Relaxed point defects in In2PdPt (Fm-3m)

Each is one defect in a periodic cell, named by the atoms that it adds and removes. Nearby atoms may have rearranged, and its site needn't be the most stable one. Unless it was free, the lattice is the bulk crystal's, which may come from another functional.

One Pd vacancy (In24Pd11Pt12), relaxed in r2SCAN:
47
Lattice="0 6.5486 -6.5486 0 -6.5486 -6.5486 -9.8229 0 9.8229" pbc="T T T"
In -1.632 -1.612 -8.185
In -1.643 1.612 -8.186
Pt -3.267 -3.274 -6.55
Pd -0.016 3.274 -6.577
Pd -0.042 -3.274 -6.524
Pd -3.341 -0.039 -6.549
Pt -3.219 3.274 -6.547
In -1.637 -4.935 -4.911
In -4.949 -1.677 -4.938
In -1.637 -1.613 -4.911
In -4.907 1.647 -4.912
In -1.637 1.611 -4.911
In -1.637 4.937 -4.911
Pd -3.232 -3.274 -3.299
Pt -0.008 -3.274 -3.273
Pt -9.795 -0.004 -3.274
Pd -6.549 0 -3.274
Pt -3.302 0.004 -3.275
Pt -6.558 3.274 -3.258
Pt -0.055 3.274 -3.276
Pd -3.258 3.274 -3.246
In -4.904 -4.903 -1.637
In -8.19 -1.647 -1.637
In -4.904 -1.645 -1.637
In -1.643 -1.612 -1.638
In -1.632 1.612 -1.636
In -8.148 1.677 -1.61
In -4.953 1.679 -1.611
In -4.953 4.87 -1.611
Pd -6.549 -3.274 0
Pd -9.756 0.039 0.001
Pt -6.549 0.017 0
Pd -3.341 0.039 -0.001
Pt -6.549 6.532 0
In -8.194 -4.903 1.637
In -8.194 -1.645 1.637
In -4.907 -1.647 1.637
In -8.144 1.679 1.611
In -4.949 1.677 1.61
In -8.144 4.87 1.611
Pt -9.795 0.004 3.275
Pd -6.549 0 3.274
Pt -3.302 -0.004 3.274
Pt -6.539 3.274 3.258
In -8.148 -1.677 4.938
In -8.19 1.647 4.912
Pd -9.756 -0.039 6.549
